Relaxed crystal structures

Th3AsN3 (R-3), relaxed in HSE06:
{"group": "R-3", "cell": {"a": 6.966, "c": 21.546}, "sites": [["Th", "18f", 0.0033, 0.3532, 0.4006], ["As", "6c", 0, 0, 0.1667], ["N", "18f", 0.0083, 0.3222, 0.6243]]}

Th3AsN3 (R3m), relaxed in HSE06:
{"group": "R3m", "cell": {"a": 3.977, "c": 29.688}, "sites": [["Th", "3a", 0, 0, 0], ["Th", "3a", 0, 0, 0.7666], ["Th", "3a", 0, 0, 0.1993], ["As", "3a", 0, 0, 0.6026], ["N", "3a", 0, 0, 0.3655], ["N", "3a", 0, 0, 0.1139], ["N", "3a", 0, 0, 0.8441]]}

HfZr2N4 (Pnma), relaxed in HSE06:
{"group": "Pnma", "cell": {"a": 9.183, "b": 3.165, "c": 11.191}, "sites": [["Zr", "4c", 0.7466, 0.25, 0.6508], ["Zr", "4c", 0.4294, 0.25, 0.1134], ["Hf", "4c", 0.406, 0.25, 0.6078], ["N", "4c", 0.224, 0.25, 0.1998], ["N", "4c", 0.1543, 0.25, 0.4788], ["N", "4c", 0.4943, 0.25, 0.7889], ["N", "4c", 0.4259, 0.25, 0.4129]]}

Zr3N4 (Pnma), relaxed in HSE06:
{"group": "Pnma", "cell": {"a": 9.152, "b": 3.178, "c": 11.223}, "sites": [["Zr", "4c", 0.7453, 0.25, 0.6509], ["Zr", "4c", 0.4318, 0.25, 0.1141], ["Zr", "4c", 0.402, 0.25, 0.606], ["N", "4c", 0.2274, 0.25, 0.2014], ["N", "4c", 0.1567, 0.25, 0.4808], ["N", "4c", 0.4894, 0.25, 0.7903], ["N", "4c", 0.4278, 0.25, 0.4117]]}

HfZr2N4 (Pnma), relaxed in HSE06:
{"group": "Pnma", "cell": {"a": 9.716, "b": 3.259, "c": 10.769}, "sites": [["Hf", "4c", 0.0683, 0.25, 0.1238], ["Zr", "4c", 0.1067, 0.25, 0.5938], ["Zr", "4c", 0.2311, 0.25, 0.852], ["N", "4c", 0.0056, 0.25, 0.7752], ["N", "4c", 0.2623, 0.25, 0.2141], ["N", "4c", 0.3585, 0.25, 0.4817], ["N", "4c", 0.3967, 0.25, 0.9722]]}

Sn3N4 (Fd-3m), relaxed in HSE06:
{"group": "Fd-3m", "origin": 2, "cell": {"a": 8.999}, "sites": [["Sn", "8a", 0.125, 0.125, 0.125], ["Sn", "16d", 0.5, 0.5, 0.5], ["N", "32e", 0.2589, 0.2589, 0.2589]]}
